Relaxed structures from a DFT study of a free-standing (010) film of 6 cation layers cut from polar orthorhombic (Pmn21) HfO2; indexed on a 3.4 × 5.1 × 3.8 Å cell, bare

They can include metastable forms, forms that only their symmetry keeps from distorting, and reference structures, such as a clean host or a free molecule. Many lattices were held, and may come from another functional. Learned potentials proposed many of the starting structures, and made any amorphous part.

A film (12 Hf and 24 O atoms), relaxed in r2SCAN+rVV10:
36
Lattice="5.0933 0 0 -0.5388 5.0648 0 0 0 28.8" pbc="T T F"
O 1.149 1.259 6.994
O 3.427 3.792 6.994
Hf 2.284 2.529 8.013
Hf -0.532 5.061 8.013
O 3.692 1.263 8.849
O 0.876 3.795 8.849
O 1.126 1.281 9.606
O 3.403 3.813 9.606
Hf -0.255 2.523 10.473
Hf 2.022 5.055 10.474
O 3.29 1.624 11.453
O 0.474 4.157 11.453
O 0.729 1.638 12.196
O 3.006 4.17 12.196
Hf 2.303 2.512 13.177
Hf -0.513 5.044 13.177
O 3.696 1.26 14.107
O 0.88 3.792 14.107
O 1.149 1.26 14.693
O 3.426 3.792 14.693
Hf -0.243 2.512 15.622
Hf 2.034 5.044 15.622
O 3.276 1.638 16.604
O 0.46 4.17 16.604
O 0.744 1.625 17.347
O 3.021 4.157 17.347
Hf 2.291 2.523 18.326
Hf -0.525 5.055 18.326
O 3.672 1.281 19.194
O 0.856 3.813 19.194
O 1.146 1.263 19.951
O 3.423 3.795 19.951
Hf -0.262 2.529 20.787
Hf 2.015 5.062 20.787
O 3.696 1.26 21.806
O 0.88 3.792 21.806
